Relaxed point defects in SiZnP2 (Pca21)

Each is one defect in a periodic cell, named by the atoms that it adds and removes. Nearby atoms may have rearranged, and its site needn't be the most stable one. Unless it was free, the lattice is the bulk crystal's, which may come from another functional.

Zn in place of one P atom (P31Si16Zn17, charge +1), loosely relaxed in r2SCAN:
64
Lattice="6.4582 -7.591 0 -6.4582 -7.591 0 0 0 -12.3517" pbc="T T T"
Zn 2.675 -10.421 -12.338
Zn -0.599 -4.677 -12.346
Zn -0.723 -1.132 -10.197
P -0.666 -8.599 -10.108
P -3.95 -6.575 -10.13
P 2.567 -6.622 -10.13
P -0.541 -12.217 -10.047
P -3.826 -10.539 -10.038
P 2.713 -10.521 -9.962
P -0.581 -4.718 -9.974
Si -1.679 -10.422 -9.295
Zn 1.554 -8.591 -9.265
Zn -1.694 -6.673 -9.255
Si 1.538 -4.79 -9.26
Si 1.569 -12.321 -9.248
Zn 4.659 -6.331 -9.159
Zn -4.557 -8.539 -9.115
Si -1.663 -2.935 -9.069
P 1.572 -12.416 -7.006
P -1.641 -10.42 -7.044
P 1.575 -4.837 -7.016
P 1.665 -8.514 -6.915
P 4.92 -6.798 -6.926
P -1.568 -6.741 -6.906
P -1.694 -2.914 -6.861
P -4.787 -8.531 -6.837
Si 0.592 -14.251 -6.183
Zn 0.544 -10.463 -6.172
Si -2.616 -8.59 -6.172
Si 3.79 -8.617 -6.161
Si 0.578 -6.68 -6.184
Zn 3.771 -4.781 -6.226
Zn 0.527 -2.909 -6.152
Zn -2.724 -4.853 -6.098
P 0.609 -14.162 -3.923
P -2.594 -8.596 -3.917
P 3.823 -8.6 -3.907
P 0.609 -6.581 -3.916
P 3.718 -4.658 -3.87
P 0.507 -10.499 -3.817
P -2.726 -4.687 -3.766
P 0.507 -2.903 -3.806
Zn 4.825 -6.605 -3.183
Si 1.612 -12.322 -3.082
Si -1.617 -10.442 -3.112
Zn -4.816 -8.536 -3.145
Zn 1.607 -8.545 -3.08
Zn -1.599 -6.63 -3.076
Si 1.609 -4.736 -3.11
Si -1.617 -2.838 -3.08
P -1.645 -10.342 -0.859
P 1.586 -4.782 -0.855
P 1.599 -12.355 -0.831
P -4.91 -8.438 -0.809
P 4.712 -6.584 -0.849
P -1.601 -2.705 -0.828
P 1.515 -8.482 -0.726
P -1.696 -6.649 -0.726
Zn -0.604 -12.283 -0.057
Zn -3.845 -10.412 -0.059
Si -3.849 -6.616 -0.062
Si 2.601 -6.621 -0.068
Si -0.589 -0.766 -0.145
Si -0.634 -8.51 -0.029

Zn in place of one P atom (P31Si16Zn17, charge +3), relaxed in r2SCAN:
64
Lattice="6.4582 -7.591 0 -6.4582 -7.591 0 0 0 -12.3517" pbc="T T T"
P -0.577 -8.643 -10.127
P 2.643 -6.654 -10.129
P -3.893 -6.545 -10.115
P -0.641 -1.026 -10.087
P -0.548 -12.287 -10.002
P -3.744 -10.49 -10.004
P 2.61 -10.519 -10.04
Zn -0.537 -4.629 -9.996
Si 1.556 -12.333 -9.217
Si -1.595 -10.455 -9.245
Zn -4.867 -8.548 -9.228
Zn 1.602 -8.535 -9.215
Zn -1.834 -6.953 -9.171
Zn 4.858 -6.627 -9.2
Si 1.847 -4.802 -9.231
Si -1.83 -2.669 -9.189
P 1.604 -12.383 -6.988
P -1.618 -10.355 -7.007
P 1.608 -4.784 -7.024
P -1.626 -2.787 -6.988
P -4.758 -8.462 -6.9
P 1.711 -8.501 -6.894
P -1.509 -6.654 -6.902
P 4.921 -6.687 -6.882
Si 0.61 -14.22 -6.158
Zn 0.568 -10.439 -6.163
Si -2.617 -8.517 -6.172
Si 0.643 -6.649 -6.185
Zn -2.672 -4.73 -6.161
Zn 3.831 -4.705 -6.158
Zn 0.592 -2.816 -6.17
Si 3.844 -8.518 -6.145
P 0.643 -14.171 -3.9
P -2.588 -8.586 -3.9
P 3.875 -8.581 -3.888
P 0.643 -6.575 -3.917
P 0.54 -10.495 -3.822
P -2.695 -4.683 -3.812
P 3.774 -4.681 -3.811
P 0.536 -2.898 -3.812
Si 1.637 -12.328 -3.104
Si -1.578 -10.434 -3.107
Zn -4.813 -8.542 -3.088
Zn 1.644 -8.547 -3.123
Zn -1.574 -6.62 -3.096
Zn 4.895 -6.622 -3.083
Si 1.646 -4.73 -3.118
Si -1.595 -2.85 -3.112
P 1.608 -12.395 -0.854
P -1.614 -10.405 -0.853
P 1.531 -8.496 -0.768
P 1.659 -4.793 -0.836
P -1.636 -2.78 -0.831
P -4.934 -8.504 -0.722
P -1.724 -6.749 -0.702
P 4.767 -6.694 -0.73
Zn -0.588 -4.794 -0.387
Si 2.622 -6.672 -0.052
Zn -0.569 -12.337 -0.013
Zn 2.623 -10.452 -0.049
Zn -3.783 -10.432 -0.006
Si -0.595 -8.582 -0.045
Si -3.883 -6.644 -0.034
Si -0.619 -0.942 -0.022

Zn in place of one P atom (P31Si16Zn17, charge -1), relaxed in r2SCAN:
64
Lattice="6.4582 -7.591 0 -6.4582 -7.591 0 0 0 -12.3517" pbc="T T T"
Zn -3.798 -10.453 -12.319
Si 2.607 -6.643 -12.346
Zn -0.579 -4.748 -12.345
P -3.866 -6.578 -10.163
P 2.724 -10.464 -10.088
P -0.633 -8.59 -10.079
P 2.597 -6.566 -10.075
P -0.612 -0.997 -10.087
P -0.51 -12.268 -10.038
P -3.732 -10.495 -9.961
P -0.533 -4.676 -9.979
Si 1.65 -12.314 -9.343
Si -1.592 -10.464 -9.261
Zn 1.594 -8.562 -9.273
Zn -1.683 -6.632 -9.262
Si 1.594 -4.728 -9.257
Si -1.649 -2.83 -9.299
Zn -4.848 -8.525 -9.248
Zn 4.841 -6.617 -9.25
Zn 1.507 -12.422 -7.073
P -1.476 -10.399 -6.995
P 1.618 -4.779 -7.007
P -1.64 -2.723 -7.04
P -4.76 -8.588 -6.892
P 1.645 -8.423 -6.917
P 4.954 -6.696 -6.888
P -1.644 -6.619 -6.89
Si -2.596 -8.579 -6.203
Si 3.805 -8.48 -6.198
Si 0.561 -6.588 -6.213
Zn 3.84 -4.728 -6.183
Zn 0.549 -2.882 -6.18
Si 0.641 -14.325 -6.128
Zn 0.774 -10.398 -6.072
Zn -2.693 -4.539 -6.056
P 0.603 -14.239 -3.859
P -2.594 -8.617 -3.925
P 3.838 -8.607 -3.921
P 0.63 -6.577 -3.934
P 0.518 -10.504 -3.757
P 3.75 -4.681 -3.811
P 0.51 -2.926 -3.825
P -2.708 -4.693 -3.749
Si 1.602 -12.373 -3.082
Si -1.603 -10.443 -3.079
Zn -4.813 -8.584 -3.074
Zn 1.624 -8.54 -3.082
Zn -1.575 -6.663 -3.094
Zn 4.849 -6.649 -3.075
Si 1.627 -4.745 -3.091
Si -1.604 -2.846 -3.086
P 1.615 -12.409 -0.839
P -1.621 -10.383 -0.83
P 1.616 -4.803 -0.831
P -1.595 -2.786 -0.844
P -4.929 -8.519 -0.732
P 1.518 -8.473 -0.733
P -1.691 -6.706 -0.747
P 4.741 -6.706 -0.727
Zn 2.67 -10.43 -0.061
Zn -0.589 -12.338 -0.024
Si -0.618 -8.542 -0.002
Si -3.837 -6.675 -0.047
Si -0.61 -0.943 -0.004

Zn in place of one P atom (P31Si16Zn17, charge -3), relaxed in r2SCAN:
64
Lattice="6.4582 -7.591 0 -6.4582 -7.591 0 0 0 -12.3517" pbc="T T T"
Zn -0.611 -4.747 -12.35
Zn -3.851 -10.446 -12.325
Si 2.579 -6.649 -12.338
Si -0.641 -0.939 -12.336
P -3.887 -6.533 -10.153
P 2.711 -10.482 -10.074
P -0.652 -8.596 -10.085
P 2.568 -6.574 -10.064
P -0.645 -0.983 -10.067
P -0.534 -12.258 -10.024
P -3.775 -10.475 -9.968
P -0.548 -4.672 -9.989
Si 1.574 -4.725 -9.252
Si -1.662 -2.835 -9.267
Si 1.611 -12.292 -9.22
Si -1.637 -10.458 -9.25
Zn 1.582 -8.589 -9.246
Zn -4.873 -8.482 -9.244
Zn -1.697 -6.63 -9.248
Zn 4.81 -6.595 -9.196
Zn 1.604 -12.351 -6.978
P -1.631 -10.357 -6.988
P 1.585 -4.784 -7.01
P -1.617 -2.801 -7.015
P 1.658 -8.561 -6.893
P -4.812 -8.454 -6.894
P -1.513 -6.676 -6.894
P 4.858 -6.741 -6.846
Si 0.578 -14.184 -6.177
Si 3.773 -8.593 -6.207
Si -2.676 -8.512 -6.231
Si 0.643 -6.682 -6.246
Zn -2.674 -4.766 -6.171
Zn 3.789 -4.746 -6.207
Zn 0.583 -2.821 -6.229
Zn 0.545 -10.458 -6.149
P 0.625 -6.591 -3.958
P 0.575 -14.204 -3.893
P -2.639 -8.604 -3.943
P 3.83 -8.636 -3.923
P 0.481 -10.5 -3.798
P -2.713 -4.685 -3.821
P 3.731 -4.679 -3.819
P 0.504 -2.922 -3.847
Si 1.602 -12.354 -3.126
Si -1.626 -10.428 -3.094
Zn -4.857 -8.551 -3.092
Zn 1.607 -8.555 -3.1
Zn 4.835 -6.656 -3.093
Zn -1.605 -6.645 -3.135
Si 1.607 -4.752 -3.116
Si -1.612 -2.88 -3.098
P 1.586 -12.401 -0.863
P -1.608 -2.778 -0.852
P -1.67 -10.38 -0.837
P -1.712 -6.71 -0.768
P 1.587 -4.813 -0.845
P -4.964 -8.496 -0.737
P 1.496 -8.483 -0.738
P 4.712 -6.705 -0.733
Zn -0.627 -12.329 -0.01
Zn 2.659 -10.444 -0.048
Si -0.644 -8.548 -0.005
Si -3.858 -6.656 -0.036

Zn in place of one P atom (P31Si16Zn17, charge +2, atomic moments summing to 0.6 μB), loosely relaxed in r2SCAN:
64
Lattice="6.4582 -7.591 0 -6.4582 -7.591 0 0 0 -12.3517" pbc="T T T"
Zn -3.776 -10.43 -12.349
P -0.616 -8.635 -10.123
P 2.692 -6.679 -10.119
P -3.908 -6.545 -10.117
P -0.63 -1.045 -10.091
P -0.543 -12.293 -9.994
P -3.739 -10.523 -10
P 2.571 -10.471 -10.012
Zn -0.521 -4.605 -9.897
Si -1.609 -10.467 -9.254
Si 1.79 -4.851 -9.279
Si 1.56 -12.319 -9.232
Zn -4.864 -8.576 -9.246
Zn 1.56 -8.513 -9.219
Zn -1.856 -6.95 -9.169
Zn 4.883 -6.657 -9.223
Si -1.828 -2.734 -9.225
P 1.608 -12.379 -6.995
P -1.618 -10.357 -7.011
P 1.62 -4.794 -7.04
P -1.644 -2.761 -6.998
P -4.756 -8.473 -6.907
P 1.699 -8.488 -6.891
P 4.932 -6.683 -6.892
P -1.511 -6.648 -6.9
Si 0.617 -14.224 -6.172
Zn 0.567 -10.437 -6.166
Si -2.616 -8.52 -6.181
Si 3.838 -8.51 -6.154
Si 0.642 -6.636 -6.186
Zn -2.665 -4.711 -6.164
Zn 3.826 -4.715 -6.165
Zn 0.571 -2.838 -6.198
P 0.647 -14.167 -3.909
P -2.582 -8.583 -3.905
P 3.871 -8.578 -3.891
P 0.64 -6.564 -3.916
P 0.539 -10.493 -3.818
P -2.696 -4.669 -3.811
P 3.776 -4.679 -3.814
P 0.536 -2.9 -3.823
Si 1.638 -12.325 -3.1
Si -1.58 -10.434 -3.105
Zn -4.811 -8.541 -3.095
Zn 1.641 -8.539 -3.118
Zn -1.577 -6.611 -3.093
Zn 4.898 -6.621 -3.084
Si 1.651 -4.727 -3.111
Si -1.59 -2.841 -3.101
P -1.605 -10.399 -0.852
P 1.614 -12.388 -0.849
P 1.527 -8.492 -0.764
P 1.674 -4.8 -0.832
P -1.633 -2.778 -0.819
P -4.923 -8.501 -0.729
P -1.718 -6.736 -0.702
P 4.777 -6.699 -0.735
Zn -0.568 -4.786 -0.358
Zn -0.568 -12.339 -0.003
Zn 2.622 -10.444 -0.016
Si -0.598 -8.571 -0.036
Si 2.638 -6.681 -0.036
Si -3.877 -6.64 -0.034
Si -0.604 -0.943 -0.01

Zn in place of one P atom (P31Si16Zn17, charge -2, atomic moments summing to 0.4 μB), relaxed in r2SCAN:
64
Lattice="6.4582 -7.591 0 -6.4582 -7.591 0 0 0 -12.3517" pbc="T T T"
Zn -3.838 -10.457 -12.324
Si 2.582 -6.649 -12.345
Zn -0.614 -4.751 -12.35
P -3.883 -6.559 -10.161
P 2.707 -10.479 -10.083
P -0.65 -8.598 -10.082
P 2.564 -6.571 -10.074
P -0.646 -0.988 -10.083
P -0.53 -12.261 -10.033
P -3.767 -10.483 -9.967
P -0.553 -4.674 -9.986
Si 1.623 -12.31 -9.28
Si -1.628 -10.463 -9.255
Zn 1.581 -8.582 -9.259
Zn -1.695 -6.635 -9.256
Si 1.573 -4.726 -9.259
Si -1.667 -2.831 -9.285
Zn -4.878 -8.501 -9.249
Zn 4.808 -6.6 -9.234
Zn 1.553 -12.383 -7.02
P -1.573 -10.381 -6.992
P 1.587 -4.785 -7.013
P -1.635 -2.765 -7.03
P -4.8 -8.513 -6.894
P 1.641 -8.494 -6.903
P -1.588 -6.65 -6.892
P 4.889 -6.719 -6.876
Si 0.588 -14.248 -6.16
Si -2.649 -8.55 -6.221
Si 3.779 -8.539 -6.209
Si 0.587 -6.64 -6.234
Zn 3.795 -4.741 -6.197
Zn 0.56 -2.85 -6.21
Zn 0.633 -10.429 -6.109
Zn -2.686 -4.657 -6.12
P 0.578 -14.221 -3.882
P -2.63 -8.613 -3.935
P 3.828 -8.618 -3.927
P 0.616 -6.586 -3.95
P 0.486 -10.499 -3.775
P -2.725 -4.684 -3.786
P 3.727 -4.684 -3.815
P 0.498 -2.923 -3.841
Si 1.587 -12.363 -3.105
Si -1.628 -10.437 -3.089
Zn -4.849 -8.566 -3.083
Zn 1.609 -8.547 -3.095
Zn -1.604 -6.65 -3.124
Zn 4.836 -6.652 -3.081
Si 1.604 -4.75 -3.105
Si -1.617 -2.86 -3.097
P 1.587 -12.407 -0.852
P -1.617 -2.785 -0.851
P -1.66 -10.379 -0.837
P -1.713 -6.711 -0.766
P 1.584 -4.814 -0.839
P -4.955 -8.51 -0.735
P 1.494 -8.479 -0.74
P 4.717 -6.708 -0.729
Zn 2.649 -10.438 -0.055
Zn -0.623 -12.33 -0.018
Si -0.643 -8.545 -0.004
Si -3.857 -6.667 -0.045
Si -0.635 -0.945 0.001

Zn in place of one Si atom (P32Si15Zn17, charge -2), relaxed in r2SCAN:
64
Lattice="6.4582 -7.591 0 -6.4582 -7.591 0 0 0 -12.3517" pbc="T T T"
Zn -0.616 -0.947 -12.349
P -0.63 -8.603 -10.096
P -3.866 -6.588 -10.102
P 2.588 -6.557 -10.108
P -0.533 -12.291 -9.987
P -3.751 -10.493 -10
P 2.713 -10.508 -10.001
P -0.535 -4.654 -9.994
P -0.637 -1.022 -10.015
Si 1.598 -12.339 -9.283
Si -1.633 -10.454 -9.281
Zn -4.906 -8.557 -9.25
Zn 1.605 -8.546 -9.289
Zn -1.64 -6.621 -9.291
Si 1.587 -4.734 -9.279
Zn 4.812 -6.677 -9.246
Si -1.623 -2.816 -9.232
P 1.599 -12.403 -7.021
P -1.619 -10.389 -7.02
P 1.603 -4.788 -7.018
P -1.646 -2.817 -6.978
P -4.745 -8.486 -6.893
P 1.7 -8.482 -6.911
P -1.523 -6.699 -6.919
P 4.915 -6.698 -6.88
Si 0.603 -14.243 -6.175
Zn 0.575 -10.447 -6.173
Si 3.839 -8.553 -6.161
Si -2.6 -8.543 -6.182
Si 0.616 -6.638 -6.187
Zn -2.679 -4.767 -6.166
Zn 3.789 -4.741 -6.168
Zn 0.557 -2.845 -6.16
P 0.618 -14.179 -3.906
P -2.564 -8.598 -3.919
P 3.858 -8.621 -3.902
P 0.65 -6.56 -3.914
P 0.537 -10.511 -3.811
P -2.722 -4.708 -3.828
P 3.745 -4.663 -3.819
P 0.511 -2.892 -3.803
Si 1.63 -12.355 -3.069
Si -1.585 -10.443 -3.085
Zn -4.783 -8.536 -3.054
Zn 1.639 -8.543 -3.072
Zn -1.572 -6.627 -3.07
Zn 4.839 -6.629 -3.056
Si 1.63 -4.705 -3.074
Si -1.623 -2.891 -3.053
P -1.658 -2.823 -0.866
P 1.602 -12.428 -0.824
P -1.558 -10.387 -0.838
P 1.593 -4.751 -0.827
P -4.865 -8.48 -0.742
P 1.535 -8.46 -0.718
P -1.655 -6.675 -0.718
P 4.71 -6.653 -0.742
Zn -0.604 -12.375 -0.016
Zn 2.651 -10.463 -0.044
Zn -3.763 -10.397 -0.037
Si -0.601 -8.528 -0.026
Si -3.813 -6.686 -0.046
Si 2.63 -6.585 -0.048
Zn -0.6 -4.694 -0.025

Zn in place of one Si atom (P32Si15Zn17, charge -1, atomic moments summing to 0.6 μB), relaxed in r2SCAN:
64
Lattice="6.4582 -7.591 0 -6.4582 -7.591 0 0 0 -12.3517" pbc="T T T"
Zn -0.625 -0.963 -12.343
P -0.627 -8.599 -10.094
P -3.867 -6.58 -10.101
P 2.598 -6.565 -10.094
P -0.534 -12.279 -9.993
P -3.762 -10.489 -9.985
P 2.716 -10.5 -9.984
P -0.536 -4.662 -9.988
P -0.645 -1.016 -10.029
Si 1.597 -12.332 -9.276
Si -1.632 -10.444 -9.275
Zn -4.905 -8.538 -9.251
Zn 1.602 -8.544 -9.272
Zn -1.641 -6.625 -9.284
Si 1.59 -4.74 -9.271
Zn 4.828 -6.66 -9.242
Si -1.615 -2.817 -9.225
P 1.599 -12.396 -7.019
P -1.624 -10.389 -7.019
P 1.604 -4.793 -7.014
P -1.643 -2.816 -6.975
P -4.754 -8.486 -6.899
P 1.697 -8.486 -6.905
P -1.526 -6.699 -6.921
P 4.919 -6.699 -6.884
Si 0.606 -14.239 -6.181
Zn 0.569 -10.445 -6.174
Si 3.839 -8.551 -6.166
Si -2.607 -8.542 -6.194
Si 0.613 -6.641 -6.189
Zn -2.677 -4.767 -6.176
Zn 3.791 -4.745 -6.174
Zn 0.56 -2.848 -6.166
P 0.616 -14.177 -3.91
P -2.573 -8.6 -3.929
P 3.859 -8.625 -3.905
P 0.641 -6.571 -3.916
P 0.532 -10.507 -3.81
P -2.724 -4.715 -3.837
P 3.746 -4.671 -3.823
P 0.521 -2.898 -3.807
Si 1.626 -12.35 -3.079
Si -1.596 -10.443 -3.095
Zn -4.785 -8.534 -3.074
Zn 1.642 -8.545 -3.08
Zn -1.577 -6.633 -3.078
Zn 4.844 -6.637 -3.072
Si 1.628 -4.722 -3.084
Si -1.62 -2.899 -3.079
P -1.623 -2.835 -0.881
P 1.606 -12.393 -0.825
P -1.593 -10.372 -0.842
P -4.847 -8.477 -0.759
P 4.734 -6.63 -0.754
P 1.603 -4.775 -0.829
P 1.551 -8.477 -0.724
P -1.654 -6.682 -0.727
Zn -0.617 -12.337 -0.008
Zn 2.672 -10.456 -0.003
Zn -3.795 -10.427 0
Si -0.602 -8.531 -0.017
Si -3.826 -6.659 -0.034
Si 2.636 -6.611 -0.021
Zn -0.603 -4.712 -0.002

Si in place of one Zn atom (P32Si17Zn15, charge +2), relaxed in r2SCAN:
64
Lattice="6.4582 -7.591 0 -6.4582 -7.591 0 0 0 -12.3517" pbc="T T T"
P -0.574 -8.591 -10.057
P 2.564 -6.622 -10.073
P -3.847 -6.543 -10.095
P -0.609 -0.996 -10.094
P -0.545 -12.284 -9.998
P -3.724 -10.516 -10.003
P 2.675 -10.448 -9.987
P -0.548 -4.658 -10.011
Si 1.586 -8.545 -9.263
Si 1.554 -12.344 -9.229
Si -1.62 -10.477 -9.218
Zn -4.846 -8.543 -9.249
Zn 4.834 -6.66 -9.245
Zn -1.64 -6.597 -9.243
Si 1.557 -4.714 -9.232
Si -1.605 -2.81 -9.247
P 1.604 -12.391 -6.994
P -1.629 -10.384 -6.986
P 1.688 -8.483 -6.962
P 1.605 -4.78 -7
P -1.618 -2.8 -7.01
P -4.756 -8.478 -6.901
P -1.551 -6.691 -6.909
P 4.929 -6.682 -6.907
Si 0.61 -14.241 -6.165
Zn 0.553 -10.467 -6.17
Si -2.622 -8.538 -6.165
Si 3.887 -8.541 -6.202
Si 0.574 -6.604 -6.203
Zn -2.667 -4.744 -6.164
Zn 3.793 -4.749 -6.159
Zn 0.575 -2.828 -6.161
P 0.625 -14.177 -3.897
P -2.599 -8.598 -3.899
P 3.853 -8.605 -3.932
P 0.644 -6.587 -3.935
P 0.535 -10.504 -3.82
P -2.695 -4.699 -3.811
P 3.761 -4.679 -3.809
P 0.53 -2.906 -3.808
Si 1.642 -12.338 -3.094
Si -1.591 -10.436 -3.097
Zn 1.637 -8.556 -3.124
Zn -4.819 -8.547 -3.077
Zn -1.572 -6.646 -3.083
Zn 4.857 -6.636 -3.087
Si 1.642 -4.74 -3.099
Si -1.6 -2.862 -3.105
P 1.624 -12.394 -0.834
P -1.592 -10.386 -0.834
P 1.535 -8.498 -0.756
P 1.625 -4.805 -0.836
P -1.606 -2.789 -0.844
P -4.925 -8.493 -0.721
P -1.691 -6.691 -0.713
P 4.757 -6.698 -0.719
Si 2.609 -6.666 -0.053
Zn -0.565 -12.338 -0.018
Zn -3.786 -10.443 -0.024
Zn 2.659 -10.435 -0.044
Si -0.591 -8.533 -0.046
Si -3.844 -6.647 -0.02
Zn -0.565 -4.735 -0.028
Si -0.608 -0.949 -0.018

Si in place of one Zn atom (P32Si17Zn15, charge +1, atomic moments summing to 0.4 μB), loosely relaxed in r2SCAN:
64
Lattice="6.4582 -7.591 0 -6.4582 -7.591 0 0 0 -12.3517" pbc="T T T"
Zn -0.567 -4.739 -12.349
P -0.663 -8.588 -10.139
P 2.566 -6.655 -10.071
P -3.855 -6.544 -10.098
P -0.611 -1.001 -10.087
P -0.551 -12.276 -9.995
P -3.742 -10.523 -10.014
P 2.672 -10.417 -9.965
P -0.554 -4.652 -9.986
Si -1.639 -10.454 -9.261
Zn -4.846 -8.545 -9.255
Zn -1.65 -6.603 -9.251
Si 1.559 -12.328 -9.244
Si 1.531 -8.544 -9.219
Zn 4.828 -6.661 -9.248
Si 1.564 -4.739 -9.241
Si -1.63 -2.808 -9.241
P 1.62 -12.382 -7.004
P -1.611 -10.378 -7.015
P 1.61 -4.79 -7.002
P -1.612 -2.778 -6.998
P -4.746 -8.479 -6.901
P 1.774 -8.477 -6.922
P -1.526 -6.691 -6.909
P 4.951 -6.681 -6.905
Si 0.627 -14.232 -6.173
Zn 0.578 -10.444 -6.192
Si -2.606 -8.539 -6.18
Si 0.609 -6.629 -6.197
Zn -2.648 -4.732 -6.173
Zn 3.806 -4.743 -6.178
Zn 0.581 -2.835 -6.161
Si 3.911 -8.52 -6.143
P 0.642 -14.177 -3.902
P -2.594 -8.611 -3.915
P 3.885 -8.62 -3.882
P 0.65 -6.6 -3.929
P 0.54 -10.509 -3.835
P -2.691 -4.687 -3.818
P 3.761 -4.703 -3.827
P 0.535 -2.921 -3.802
Si 1.649 -12.333 -3.092
Si -1.591 -10.458 -3.121
Zn -4.813 -8.557 -3.078
Zn 1.651 -8.567 -3.111
Zn -1.579 -6.644 -3.107
Zn 4.875 -6.64 -3.073
Si 1.647 -4.754 -3.094
Si -1.584 -2.87 -3.065
P -1.609 -10.395 -0.871
P 1.615 -12.379 -0.831
P 1.488 -8.494 -0.751
P -1.709 -6.664 -0.751
P 1.62 -4.815 -0.831
P -1.614 -2.798 -0.805
P -4.925 -8.486 -0.722
P 4.748 -6.701 -0.708
Si -0.67 -8.528 -0.07
Zn -0.577 -12.332 -0.014
Zn -3.787 -10.444 -0.031
Zn 2.638 -10.41 -0.018
Si 2.597 -6.681 -0.033
Si -3.845 -6.634 -0.022
Si -0.609 -0.949 -0.01
